Relaxed structures: amorphous Hf67Si18Bi15 oxide

A learned potential made each cell by melting and quenching, and DFT then relaxed it at 0 K.

A cell of the glass, with its volume free (Bi6Hf23O67Si6), relaxed in r2SCAN+rVV10:
102
Lattice="10.9892 0 0 0 10.9892 0 0 0 10.9892" pbc="T T T"
O 9.647 0.813 0.316
Hf 5.462 1.294 0.326
O 2.165 10.865 0.301
O 3.563 8.481 0.371
Si 3.621 10.062 0.43
O 0.488 8.538 0.558
O 6.599 3.047 0.73
Hf 0.184 10.482 0.756
Bi 0.011 4.427 1.027
O 3.988 2.548 1.145
Hf 8.45 2.233 1.231
Bi 9.098 7.805 1.377
O 7.021 0.631 1.452
O 2.942 4.88 1.467
O 4.206 0.017 1.681
Hf 5.165 4.529 1.706
Hf 2.947 7.033 1.696
O 1.399 2.939 1.816
O 4.882 6.619 1.955
Hf 2.555 1.278 2.165
O 7.215 8.698 2.157
O 9.708 9.798 2.191
O 9.495 3.511 2.346
O 6.887 5.193 2.347
O 0.74 0.35 2.467
O 2.35 8.632 2.735
O 0.509 5.562 3.007
Hf 7.648 10.5 3.012
O 8.839 1.21 3.097
Hf 6.519 6.988 3.149
Hf 2.173 4.195 3.408
O 8.67 6.964 3.364
O 4.371 4.161 3.508
O 2.756 2.007 3.921
O 2.87 6.222 3.88
Hf 10.706 10.407 4.077
O 5.118 8.243 4.222
Hf 9.568 2.754 4.304
O 0.532 3.22 4.34
O 6.156 10.675 4.279
O 0.049 8.365 4.368
Hf 10.246 6.364 4.465
Bi 2.226 8.312 4.761
O 8.756 9.878 4.806
O 9.267 4.655 4.914
O 6.218 6.064 4.945
O 1.519 10.737 4.889
Si 5.379 9.542 5.133
Hf 4.344 5.358 5.179
O 10.457 1.128 5.278
Hf 1.421 1.817 5.521
O 2.605 4.039 5.486
O 7.98 2.521 5.647
O 3.9 10.1 5.609
O 8.926 6.97 6.076
O 5.201 3.881 6.238
O 0.444 6.201 6.24
Bi 7.436 4.823 6.305
Hf 8.37 8.869 6.501
O 6.286 9.147 6.472
O 3.415 6.279 6.812
O 3.105 1.344 6.874
Si 3.129 10.684 6.95
Hf 1.821 4.918 7.1
O 0.757 3.014 7.188
O 5.695 0.905 7.261
Hf 7.625 1.594 7.303
O 10.37 8.845 7.365
O 1.572 10.348 7.368
Hf 4.614 2.661 7.687
O 7.999 10.488 7.787
Hf 10.081 6.554 7.881
O 3.929 9.92 8.102
O 6.672 3.083 8.199
O 9.067 4.785 8.201
O 6.167 5.773 8.229
O 8.271 7.637 8.302
Si 0.562 9.492 8.276
O 9.341 1.721 8.425
O 3.26 4.181 8.479
O 0.53 5.227 8.62
Hf 5.797 10.279 8.565
Hf 10.58 3.379 8.853
Bi 4.406 6.607 8.909
O 1.38 8.247 8.97
O 6.042 8.403 9.309
O 10.88 10.377 9.487
Hf 8.876 0.049 9.607
O 6.942 0.74 9.741
O 4.395 2.25 9.696
Si 7.553 7.946 9.713
Bi 7.208 4.631 9.832
O 10.3 7.004 9.901
O 1.15 3.196 10.168
Si 0.791 7.497 10.323
O 8.34 9.223 10.408
O 4.751 10.593 10.351
Hf 3.105 3.673 10.523
O 4.802 4.957 10.593
O 9.343 3.389 10.665
O 7.553 6.744 10.782
O 1.841 6.436 10.916

A cell of the glass, with its volume free (Bi4Hf23O64Si6), relaxed in r2SCAN+rVV10:
97
Lattice="10.7979 0 0 0 10.7979 0 0 0 10.7979" pbc="T T T"
Hf 4.16 9.004 0.12
O 9.935 2.349 0.167
O 3.548 3.913 0.205
O 6.191 9.401 0.214
O 8.85 9.361 0.165
Hf 3.453 1.369 0.392
O 8.558 5.479 0.388
O 7.19 2.774 0.653
Hf 6.377 6.356 0.795
O 0.308 10.696 1.094
O 0.311 4.854 1.167
Hf 1.291 6.912 1.291
O 2.862 8.12 1.316
O 8.312 0.556 1.366
O 2.068 2.516 1.51
O 4.195 10.621 1.489
Si 9.614 5.284 1.609
O 7.793 7.584 1.557
O 5.83 4.644 1.822
Si 6.214 3.072 1.923
Hf 7.574 9.556 1.858
O 4.75 2.344 2.014
Hf 8.867 2.377 2.018
O 10.062 6.84 1.998
O 2.587 5.719 2.184
Hf 3.413 3.938 2.391
O 5.414 7.238 2.397
O 9.042 4.288 2.685
Si 10.782 10.695 2.678
O 9.617 9.552 2.949
O 7.121 2.524 3.126
O 10.206 1.397 3.159
Hf 3.615 7.216 3.304
O 1.28 7.796 3.334
O 6.503 10.036 3.528
Bi 4.603 0.272 3.582
O 4.334 5.238 3.841
O 3.608 9.212 3.819
O 1.238 10.619 3.753
O 2.274 3.394 4.029
Hf 10.019 7.696 3.985
Bi 6.637 5.962 4.352
O 8.091 7.935 4.541
O 10.055 5.826 4.673
Bi 0.93 1.946 4.935
Hf 1.964 9.07 5.081
O 2.993 7.182 5.335
O 5.616 7.594 5.294
O 4.126 2.349 5.524
Hf 6.963 9.363 5.518
O 0.016 8.531 5.618
Bi 3.508 4.478 5.714
O 5.733 4.531 5.819
O 5.67 0.26 5.9
Si 9.728 5.254 6.136
O 8.607 10.197 6.243
O 10.062 3.63 6.273
O 8.13 5.469 6.445
O 3.45 9.403 6.485
O 1.242 10.619 6.517
Si 4.986 1.526 6.618
Hf 4.433 7.664 7.005
O 1.421 2.527 7.139
O 10.588 6.077 7.235
Hf 10.245 9.721 7.232
O 6.288 8.871 7.412
O 6.014 2.418 7.518
Hf 6.703 4.546 7.556
O 3.671 1.113 7.688
O 5.418 6.087 7.883
O 2.964 6.433 7.949
Si 2.69 2.401 8.129
Hf 10.21 2.828 8.143
O 3.533 3.754 8.156
O 1.128 8.627 8.219
Hf 2.589 10.033 8.186
O 8.293 3.301 8.435
O 10.341 0.729 8.535
Hf 1.093 6.575 8.614
O 9.126 8.7 8.619
O 4.07 8.763 8.851
O 0.373 4.26 9.074
Hf 7.205 9.26 9.132
O 7.748 0.462 9.413
Hf 4.121 5.321 9.427
Hf 6.735 2.251 9.543
O 5.986 4.304 9.536
O 2.075 2.068 9.602
O 7.254 7.273 9.771
O 5.009 1.527 10.038
O 2.832 10.453 10.183
O 2.132 5.747 10.262
O 0.24 7.318 10.337
Hf 9.689 0.398 10.5
O 4.72 6.85 10.625
Hf 9.061 7.449 10.584
Hf 1.464 3.784 10.734

A cell of the glass, with its volume free (Bi6Hf23O67Si6), relaxed in r2SCAN+rVV10:
102
Lattice="11.0255 0 0 0 11.0255 0 0 0 11.0255" pbc="T T T"
O 2.057 4.836 0.071
O 2.442 1.909 0.278
O 10.04 1.986 0.277
Si 7.88 6.538 0.321
O 5.728 1.129 0.447
Hf 9.156 3.88 0.401
O 4.552 3.76 0.536
O 4.323 9.573 0.501
O 7.552 2.675 0.594
Hf 0.644 0.902 0.917
O 1.889 10.338 1.042
O 9.142 5.856 1.131
O 6.572 6.552 1.255
Hf 8.384 0.726 1.4
Hf 4.724 7.159 1.528
O 2.573 7.793 1.496
Hf 2.69 3.583 1.581
Hf 5.807 2.85 1.767
O 7.508 10.059 1.918
O 10.175 0.037 1.994
Bi 10.524 8.601 2.243
O 3.817 5.62 2.323
O 1.243 2.063 2.458
O 9.575 3.816 2.493
O 4.153 0.254 2.6
Hf 2.917 9.642 2.652
O 6.993 1.392 2.865
O 4.056 2.704 2.876
O 11.01 6.53 2.863
O 8.694 7.732 2.85
O 4.717 8.666 2.936
O 1.559 4.467 3.065
Hf 2.03 6.449 3.122
Hf 5.967 10.376 3.066
O 6.593 3.942 3.328
Hf 9.143 5.724 3.273
O 1.538 8.499 3.661
Bi 0.185 3.086 4.033
O 10.199 9.078 4.327
O 7.459 6.459 4.374
O 2.379 10.749 4.388
Hf 3.61 1.419 4.472
O 5.603 0.613 4.727
O 6.599 9.35 4.692
Hf 6.896 2.433 4.845
Bi 5.661 5.38 4.787
O 3.063 6.422 4.767
Hf 8.325 8.376 4.771
O 8.799 1.823 5.104
O 9.975 5.467 5.111
O 10.932 0.317 5.399
O 2.086 2.53 5.406
O 4.819 2.943 5.401
Hf 0.897 9.557 5.376
Si 9.494 0.652 6.03
O 7.032 4.166 5.967
O 8.452 10.372 6.001
O 1.455 4.919 6.284
O 0.505 7.44 6.26
O 2.637 8.728 6.279
Si 10.196 6.469 6.407
O 8.92 7.491 6.429
Hf 6.472 10.667 6.396
O 3.854 0.733 6.623
Hf 2.463 6.697 6.615
O 6.645 1.623 6.807
Si 1.823 3.443 6.781
O 5.106 9.289 6.9
O 4.65 6.587 7.151
Hf 4.798 2.416 7.4
O 9.594 1.068 7.581
Hf 3.203 10.131 7.601
O 1.071 10.161 7.553
O 0.711 2.77 7.737
O 3.183 3.547 7.695
O 10.172 5.691 7.849
Si 5.177 7.948 7.875
Bi 7.707 4.613 8.138
O 6.82 10.752 8.457
O 6.621 7.961 8.582
O 2.126 6.221 8.663
O 3.862 8.458 8.736
O 9.769 9.417 8.651
O 5.987 3.4 8.772
Hf 10.416 2.1 9.031
Si 0.257 9.916 8.963
O 4.748 1.213 9.159
O 8.457 2.807 9.167
Hf 7.981 9.362 9.392
O 2.824 10.515 9.553
Hf 6.764 1.503 9.653
Bi 0.278 6.043 9.698
O 0.217 0.317 9.821
Bi 3.743 4.988 9.756
O 0.926 8.701 9.84
O 10.6 4.032 10.013
O 7.792 5.261 10.309
O 8.121 0.089 10.518
Hf 2.851 8.603 10.539
O 4.161 6.928 10.666
O 8.32 7.971 10.788
Hf 3.865 0.509 10.945

A cell of the glass, with its volume free (Bi4Hf23O66Si7), relaxed in r2SCAN+rVV10:
100
Lattice="11.0343 0 0 0 11.0343 0 0 0 11.0343" pbc="T T T"
Hf 3.313 3.288 0.063
O 3.79 5.424 0.121
O 1.967 8.013 0.215
O 10.435 8.662 0.175
Hf 8.524 4.575 0.336
O 5.287 8.009 0.439
O 0.204 0.079 0.475
O 2.334 1.533 0.49
Hf 6 9.979 0.511
O 7.608 0.258 0.615
O 1.464 3.94 0.62
Si 0.41 7.503 0.575
O 7.54 2.906 0.826
Hf 7.068 7.032 0.981
O 7.747 8.898 0.997
Hf 9.498 10.15 1.073
Hf 0.354 2.125 1.173
Bi 3.603 7.014 1.437
O 10.069 3.819 1.45
O 4.466 10.752 1.479
Si 7.889 1.551 1.573
O 4.409 3.217 1.704
O 9.475 1.233 1.902
O 0.055 6.846 1.965
O 8.078 5.631 2.116
O 5.711 6.64 2.686
O 6.958 1.209 2.88
O 10.081 9.462 2.925
O 0.687 2.626 3.174
O 6.254 9.602 3.173
Hf 3.887 0.011 3.324
Si 4.132 3.409 3.256
O 1.958 0.076 3.388
Hf 10.18 3.952 3.537
O 3.044 4.618 3.497
Hf 6.981 5.118 3.811
O 1.97 6.997 3.756
Hf 11.025 7.576 3.825
O 3.533 2.024 3.854
O 8.301 3.595 3.875
Si 6.742 11.002 3.916
O 5.476 3.827 4.034
Hf 5.559 8.012 4.259
O 3.687 9.137 4.321
O 10.59 5.677 4.476
Si 2.757 5.839 4.531
O 7.283 6.982 4.619
Hf 1.58 1.582 4.687
O 5.428 0.354 4.761
O 8.053 10.798 4.795
O 4.227 6.482 4.969
O 0.927 9.083 4.984
Hf 9.89 10.039 4.96
O 9.618 8.091 5.204
O 10.939 0.723 5.443
O 10.597 3.293 5.469
Si 2.456 9.299 5.477
Bi 6.796 2.564 5.935
O 7.071 4.824 5.928
O 2.002 5.428 5.88
O 2.655 10.861 5.971
O 2.194 2.531 6.329
O 5.8 8.178 6.278
Hf 0.088 5.095 6.507
Hf 7.572 6.694 6.637
O 2.812 8.313 6.768
Hf 10.384 1.926 7.039
Hf 4.36 6.837 7.031
O 9.487 10.211 6.989
O 5.084 1.872 7.208
O 8.468 1.983 7.201
O 9.328 5.893 7.219
O 4.331 4.859 7.402
Hf 3.499 3.081 7.722
Bi 4.032 10.874 7.778
O 0.102 3.59 7.86
O 0.687 6.251 8.089
O 6.13 6.408 8.073
Bi 7.395 10.008 8.094
O 8.213 8.009 8.176
O 0.185 0.357 8.368
Si 10.235 10.08 8.414
O 10.957 8.64 8.606
O 2.997 1.344 8.854
O 3.624 6.946 8.931
Hf 9.713 6.809 9.057
Hf 1.838 7.818 9.059
O 2.414 3.973 9.207
O 2.376 9.796 9.212
Hf 5.061 5.342 9.529
O 9.028 10.313 9.505
O 4.801 3.399 9.649
O 5.809 10.179 9.606
O 9.569 4.711 9.662
Hf 0.549 4.256 9.807
Hf 1.507 0.466 9.996
O 0.154 2.287 10.168
O 0.4 6.437 10.37
O 6.569 5.394 10.837
O 8.677 6.696 10.801

A cell of the glass, with its volume free (Bi6Hf23O67Si6), relaxed in r2SCAN+rVV10:
102
Lattice="11.0877 0 0 0 11.0877 0 0 0 11.0877" pbc="T T T"
O 8.501 5.742 0.144
O 4.147 5.685 0.236
Hf 2.304 9.12 0.448
Bi 2.022 5.853 0.495
O 0.365 8.339 0.67
Bi 0.977 2.233 0.815
O 8.082 8.189 0.78
Hf 10.624 10.418 0.763
O 8.444 0.059 0.852
O 6.473 4.835 1.145
Hf 4.813 0.347 1.308
O 10.34 3.533 1.354
O 3.662 2.005 1.488
Si 5.004 5.424 1.543
O 1.414 10.624 1.469
Bi 8.498 2.148 1.8
Hf 7.627 6.507 1.877
O 5.766 9.586 1.889
O 9.859 6.728 2.057
O 2.986 8.123 2.103
Hf 7.758 9.651 2.142
O 10.391 1.039 2.231
O 5.513 6.781 2.374
O 9.935 9.564 2.474
O 4.192 4.465 2.565
O 6.308 1.128 2.667
Hf 10.254 4.883 2.742
O 1.063 5.586 2.712
Si 3.591 2.968 2.782
Bi 0.387 7.909 3.115
O 3.953 10.643 3.148
O 2.047 3.195 3.173
O 7.754 7.957 3.319
Hf 4.575 8.635 3.251
O 8.227 5.209 3.5
O 4.392 2.289 4.02
O 8.112 10.454 4.03
Si 5.954 1.851 4.095
O 6.814 3.244 4.107
Bi 10.156 10.939 4.225
O 10.7 4.176 4.496
Hf 1.777 4.782 4.568
Bi 2.521 10.875 4.678
Si 7.407 4.567 4.809
O 5.85 8.693 4.907
O 10.344 8.763 4.93
O 0.906 6.635 5.061
O 3.447 8.981 5.097
Hf 7.847 8.564 5.24
O 6.361 1.079 5.434
O 3.518 5.183 5.383
O 6.369 5.47 5.698
O 1.391 3.236 5.838
O 9.464 1.693 5.979
O 8.444 4.218 6.02
O 3.279 1.012 6.131
O 8.923 7.037 6.061
Hf 10.404 3.479 6.382
Hf 10.877 7.409 6.535
O 8.134 10.114 6.538
Hf 4.857 8.75 6.74
Hf 7.811 0.942 6.77
Hf 4.615 5.109 7.054
O 10.582 5.377 7.208
O 6.85 8.062 7.187
O 4.799 3.11 7.253
Hf 2.468 2.412 7.351
Hf 7.984 5.799 7.496
O 10.552 9.199 7.608
O 4.059 7.025 7.686
O 2.777 9.093 7.727
O 4.948 10.322 7.837
O 1.365 6.854 7.891
O 1.57 0.667 8.033
O 2.761 4.469 8.021
O 0.41 3.024 8.09
O 6.643 1.569 8.368
O 6.265 5.452 8.429
Si 2.677 7.625 8.408
Hf 8.385 9.117 8.377
O 9.015 0.349 8.483
Si 5.242 2.407 8.684
O 8.599 4.32 8.694
Hf 0.88 4.877 8.74
Hf 11.035 10.818 8.79
O 3.822 1.616 8.949
O 8.876 7.196 8.878
Hf 3.264 10.745 8.899
O 7.13 9.859 9.615
O 5.555 3.402 9.872
O 1.451 10.006 9.853
O 2.74 7.63 10.028
Hf 7.627 0.622 10.082
O 9.83 9.438 10.116
Hf 7.292 4.364 10.174
O 0.117 6.101 10.181
O 10.829 0.93 10.547
O 1.577 3.967 10.566
O 8.131 2.592 10.836
Hf 9.772 7.35 10.784
O 3.781 10.387 10.892
O 5.923 0.929 10.957

A cell of the glass, with its volume free (Bi6Hf23O67Si6), relaxed in r2SCAN+rVV10:
102
Lattice="11.2276 0 0 0 11.2276 0 0 0 11.2276" pbc="T T T"
O 3.159 1.634 0.005
O 9.396 11.139 0.004
O 5.985 1.78 0.156
O 5.854 4.668 0.352
O 0.807 2.458 0.582
O 8.269 6.183 0.579
Hf 10.479 6.803 0.828
Hf 10.912 0.667 1.195
Hf 8.635 9.551 1.176
O 3.948 3.502 1.49
O 10.53 4.775 1.513
O 6.746 8.101 1.645
Bi 4.525 8.113 1.707
O 7.407 10.875 1.788
Hf 2.586 1.991 2.037
O 0.823 6.75 1.973
Si 7.746 6.848 2.003
Hf 6.157 1.088 2.105
O 9.854 2.088 2.118
O 1.453 0.281 2.219
O 4.215 0.62 2.334
Hf 5.539 4.443 2.338
O 9.125 7.711 2.286
O 10.278 10.352 2.448
O 6.653 2.882 2.685
O 4.886 6.381 2.802
O 1.636 3.5 3.064
O 7.25 5.727 3.054
Hf 0.514 5.158 3.165
O 4.479 9.427 3.449
Si 10.056 2.203 3.732
O 1.5 8.783 3.848
Hf 0.549 10.581 3.92
O 6.143 0.52 4.104
O 3.308 2.028 4.111
O 2.39 5.616 4.079
O 0.076 1.316 4.196
O 10.301 3.802 4.198
Hf 4.145 0.229 4.425
O 4.91 4.408 4.36
O 8.752 1.612 4.469
O 6.446 8.061 4.705
Hf 2.958 3.851 4.823
Hf 5.975 6.085 4.837
Si 4.958 8.645 4.809
O 0.104 6.267 4.93
Hf 1.891 7.339 5.028
O 4.051 7.355 5.193
O 2.322 10.983 5.24
Hf 7.262 1.209 5.586
O 7.771 5.703 5.762
O 4.709 9.831 5.851
O 11.106 10.335 5.859
Bi 10.403 4.482 6.227
O 4.984 1.033 6.319
O 1.375 3.986 6.34
Bi 8.99 9.179 6.45
O 6.961 2.83 6.636
O 3.934 3.702 6.659
O 1.658 8.428 6.745
O 7.374 10.744 6.721
O 10.009 2.444 6.934
Hf 1.523 10.482 6.984
O 5.721 6.175 7.105
Si 7.401 6.28 7.243
O 7.735 7.827 7.434
O 2.763 6.182 7.549
Hf 5.302 2.584 7.63
Hf 5.418 10.58 7.599
O 0.939 1.059 7.978
Si 10.546 1.516 8.104
Hf 2.549 4.242 8.053
O 10.139 8.704 8.194
O 3.402 10.639 8.24
O 9.669 0.166 8.336
O 8.012 5.423 8.451
Bi 0.942 7.457 8.546
O 5.566 8.821 8.596
Hf 4.419 6.742 8.656
O 5.923 0.882 8.753
O 3.475 2.531 8.941
O 1.097 9.574 9.012
O 6.247 3.409 9.358
O 4.05 4.971 9.484
O 10.594 2.223 9.586
O 1.25 3.844 9.554
O 2.99 7.847 9.631
Hf 10.411 10.052 9.731
Hf 1.607 1.834 9.947
Bi 7.639 1.68 10.01
O 6.092 6.94 10.067
Si 6.3 8.598 10.091
Bi 3.009 9.928 10.237
Hf 7.348 5.119 10.308
O 10.788 5.819 10.333
O 7.762 9.17 10.446
O 0.687 0.09 10.643
Hf 4.57 3.186 10.741
O 8.67 3.647 10.706
Hf 10.696 3.91 10.914
O 5.16 9.348 11.01
O 10.367 8.658 11.213
